Relaxed surfaces of Hf3N4 (I4/mmm)

Miller indices refer to the conventional cell with roughly a = 4.5 Å, c = 9.0 Å. A slab's termination, or an adsorbate's site, needn't be the most stable one. Unless it was free, the lattice is the bulk crystal's, which may come from another functional.

A (100) slab (12 Hf and 16 N atoms), relaxed in r2SCAN:
28
Lattice="4.4382 0 0 0 8.9801 0 0 0 21.6573" pbc="T T F"
N 2.219 4.49 7.098
N 2.219 0 7.521
Hf 2.219 2.047 7.481
Hf 2.219 6.933 7.481
N 0 2.364 7.631
Hf 0 4.49 7.566
N 0 6.616 7.631
N 2.219 2.094 9.618
N 2.219 6.886 9.618
Hf 0 2.181 9.664
N 0 4.49 9.651
Hf 0 6.8 9.664
N 0 0 9.831
Hf 2.219 0 9.864
Hf 0 4.49 11.793
N 2.219 4.49 11.826
N 2.219 0 12.006
Hf 2.219 2.309 11.993
N 0 2.396 12.039
N 0 6.584 12.039
Hf 2.219 6.671 11.993
N 2.219 2.126 14.026
N 2.219 6.854 14.026
Hf 2.219 0 14.091
N 0 4.49 14.136
Hf 0 2.443 14.176
Hf 0 6.537 14.176
N 0 0 14.559

A (100) slab with H added as an adsorbate (1 H, 24 Hf and 32 N atoms), relaxed in r2SCAN with the first 28 atoms held:
57
Lattice="8.8765 0 0 0 8.9801 0 0 0 21.6573" pbc="T T F"
N 2.219 4.49 5.848
N 6.657 4.49 5.848
Hf 2.219 2.047 6.231
Hf 6.657 2.047 6.231
Hf 2.219 6.933 6.231
Hf 6.657 6.933 6.231
N 2.219 0 6.271
N 6.657 0 6.271
Hf 0 4.49 6.316
Hf 4.438 4.49 6.316
N 0 2.364 6.381
N 4.438 2.364 6.381
N 0 6.616 6.381
N 4.438 6.616 6.381
N 2.219 2.094 8.368
N 6.657 2.094 8.368
Hf 0 2.181 8.414
Hf 4.438 2.181 8.414
N 0 4.49 8.401
N 4.438 4.49 8.401
Hf 0 6.8 8.414
Hf 4.438 6.8 8.414
N 2.219 6.886 8.368
N 6.657 6.886 8.368
N 0 0 8.581
Hf 2.219 0 8.614
N 4.438 0 8.581
Hf 6.657 0 8.614
Hf 0.008 4.49 10.5
Hf 4.422 4.49 10.508
N 2.21 4.49 10.59
N 6.68 4.49 10.602
N 6.618 0 10.749
Hf 2.217 2.314 10.724
Hf 6.657 2.333 10.719
Hf 6.657 6.647 10.719
Hf 2.217 6.666 10.724
N 2.245 0 10.754
N 4.438 2.404 10.791
N 8.872 2.385 10.788
N 4.438 6.577 10.791
N 8.872 6.595 10.788
Hf 2.308 0 12.816
Hf 6.543 0 12.8
N 2.221 2.116 12.789
N 6.678 2.118 12.793
N 2.221 6.864 12.789
N 6.678 6.862 12.793
Hf 8.854 2.255 12.895
Hf 4.431 2.466 12.902
N 4.425 4.49 12.887
Hf 4.431 6.515 12.902
Hf 8.854 6.725 12.895
N 0.145 4.49 13.009
H 1.171 4.49 13.131
N 0.009 0 13.256
N 4.439 0 13.276

A (100) slab with H added as an adsorbate (1 H, 24 Hf and 32 N atoms), relaxed in r2SCAN with the first 28 atoms held:
57
Lattice="8.8765 0 0 0 8.9801 0 0 0 21.6573" pbc="T T F"
N 2.219 4.49 5.848
N 6.657 4.49 5.848
Hf 2.219 2.047 6.231
Hf 6.657 2.047 6.231
Hf 2.219 6.933 6.231
Hf 6.657 6.933 6.231
N 2.219 0 6.271
N 6.657 0 6.271
Hf 0 4.49 6.316
Hf 4.438 4.49 6.316
N 0 2.364 6.381
N 4.438 2.364 6.381
N 0 6.616 6.381
N 4.438 6.616 6.381
N 2.219 2.094 8.368
N 6.657 2.094 8.368
Hf 0 2.181 8.414
Hf 4.438 2.181 8.414
N 0 4.49 8.401
N 4.438 4.49 8.401
Hf 0 6.8 8.414
Hf 4.438 6.8 8.414
N 2.219 6.886 8.368
N 6.657 6.886 8.368
N 0 0 8.581
Hf 2.219 0 8.614
N 4.438 0 8.581
Hf 6.657 0 8.614
Hf 0 4.49 10.49
Hf 4.438 4.49 10.498
N 2.216 4.49 10.576
N 6.66 4.49 10.576
Hf 2.22 2.328 10.731
Hf 6.656 2.328 10.731
Hf 2.22 6.652 10.731
Hf 6.656 6.652 10.731
N 2.23 0 10.769
N 6.646 0 10.769
N 0 2.401 10.801
N 4.438 2.404 10.792
N 0 6.578 10.8
N 4.438 6.576 10.792
Hf 2.345 0 12.812
Hf 6.53 0 12.812
N 2.216 2.118 12.794
N 6.66 2.118 12.794
N 2.217 6.862 12.795
N 6.66 6.863 12.795
Hf 0 2.488 12.899
Hf 4.438 2.481 12.902
N 0 4.491 12.907
N 4.438 4.49 12.888
Hf 0 6.491 12.899
Hf 4.438 6.496 12.903
N 4.438 0.003 13.274
N 0.001 0.001 13.522
H 0 0.002 14.551

A (100) slab with Cl added as an adsorbate (1 Cl, 24 Hf and 32 N atoms), relaxed in r2SCAN with the first 28 atoms held:
57
Lattice="8.8765 0 0 0 8.9801 0 0 0 21.6573" pbc="T T F"
N 2.219 4.49 5.848
N 6.657 4.49 5.848
Hf 2.219 2.047 6.231
Hf 6.657 2.047 6.231
Hf 2.219 6.933 6.231
Hf 6.657 6.933 6.231
N 2.219 0 6.271
N 6.657 0 6.271
Hf 0 4.49 6.316
Hf 4.438 4.49 6.316
N 0 2.364 6.381
N 4.438 2.364 6.381
N 0 6.616 6.381
N 4.438 6.616 6.381
N 2.219 2.094 8.368
N 6.657 2.094 8.368
Hf 0 2.181 8.414
Hf 4.438 2.181 8.414
N 0 4.49 8.401
N 4.438 4.49 8.401
Hf 0 6.8 8.414
Hf 4.438 6.8 8.414
N 2.219 6.886 8.368
N 6.657 6.886 8.368
N 0 0 8.581
Hf 2.219 0 8.614
N 4.438 0 8.581
Hf 6.657 0 8.614
Hf 0 4.511 10.591
N 2.217 4.493 10.572
Hf 4.438 4.513 10.57
N 6.659 4.493 10.572
Hf 2.217 2.337 10.72
Hf 6.66 2.337 10.72
N 0 2.38 10.734
N 0 6.596 10.701
N 4.438 2.394 10.751
N 4.438 6.599 10.796
Hf 2.164 6.698 10.785
Hf 6.712 6.698 10.785
N 2.21 8.972 10.754
N 6.667 8.972 10.754
N 2.227 2.149 12.741
N 6.65 2.149 12.741
Hf 2.2 0.025 12.847
Hf 6.677 0.025 12.847
N 0 4.466 12.792
N 4.438 4.502 12.83
N 2.222 6.881 12.812
N 6.655 6.881 12.812
Hf 0 2.367 12.899
Hf 4.438 2.384 12.9
Hf 4.438 6.511 12.927
N 0 0.207 13.248
Hf 0 6.405 13.213
N 4.438 0.138 13.276
Cl 0 6.432 15.594
